Relaxed surfaces of NbV7S14 (P-3)

Miller indices refer to the conventional cell with roughly a = 8.6 Å, c = 5.9 Å. A slab's termination, or an adsorbate's site, needn't be the most stable one. Unless it was free, the lattice is the bulk crystal's, which may come from another functional.

A (01-11) slab (3 Nb, 42 S and 21 V atoms, net moment 27.9 μB), relaxed in r2SCAN with the first 24 atoms held:
66
Lattice="8.9612 0 0 -4.5398 9.6541 0 0 0 28.429" pbc="T T F"
S 0.004 0.099 11.856
S 1.287 4.756 11.982
V -0.031 6.781 12.18
S -1.35 8.805 12.378
S 4.473 3.809 12.504
V 3.412 5.837 12.861
S 1.923 7.88 13.061
S -1.254 3.005 13.231
V 6.241 4.864 13.589
S 5.147 6.993 13.743
S 1.93 2.041 13.941
V 0.694 3.902 14.272
S -0.666 6.067 14.396
Nb -0.039 8.476 14.475
S 5.127 1.23 14.555
V 3.767 3.396 14.679
S 2.531 5.257 15.01
S 8.275 0.305 15.208
V 7.182 2.433 15.362
S 5.715 4.293 15.72
S -2.001 9.072 15.89
V 1.049 1.46 16.09
S -0.012 3.489 16.447
S 1.271 8.146 16.573
S 1.395 1.46 7.375
S -0.927 5.084 7.557
S 4.447 0.443 7.988
V 0.382 3.404 7.97
V 3.226 2.336 8.633
S 3.072 9.427 8.613
S 2.152 4.511 8.664
S 5.178 3.489 8.908
V 6.057 1.47 9.193
S -2.684 8.307 9.261
V 0.68 0.596 9.656
S -0.742 2.657 9.787
Nb 0.003 5.069 9.897
S 0.606 7.458 9.91
V -0.773 9.445 10.196
S 2.523 1.773 10.638
S 3.759 6.579 10.611
V 2.653 8.684 10.793
S 5.7 0.884 11.233
S -1.992 5.697 11.269
V -3.443 7.751 11.424
V 4.467 0.484 16.842
S 3.154 2.538 16.929
S 4.633 7.29 17.046
V 3.269 9.264 17.511
S 6.387 1.643 17.727
S -1.104 6.386 17.729
V -2.461 8.325 18.22
S 0.748 0.679 18.297
S 2.163 5.424 18.354
V 0.865 7.371 18.829
Nb 4.245 2.359 18.957
V 4.113 6.621 19.039
S -0.491 9.513 19.132
S 5.26 4.536 19.426
S -0.704 3.513 19.703
V -1.581 5.625 19.701
S 2.784 8.413 19.71
V 1.158 4.546 20.135
S -3.039 7.431 20.32
S 2.59 2.745 20.573
S 0.211 6.448 20.972
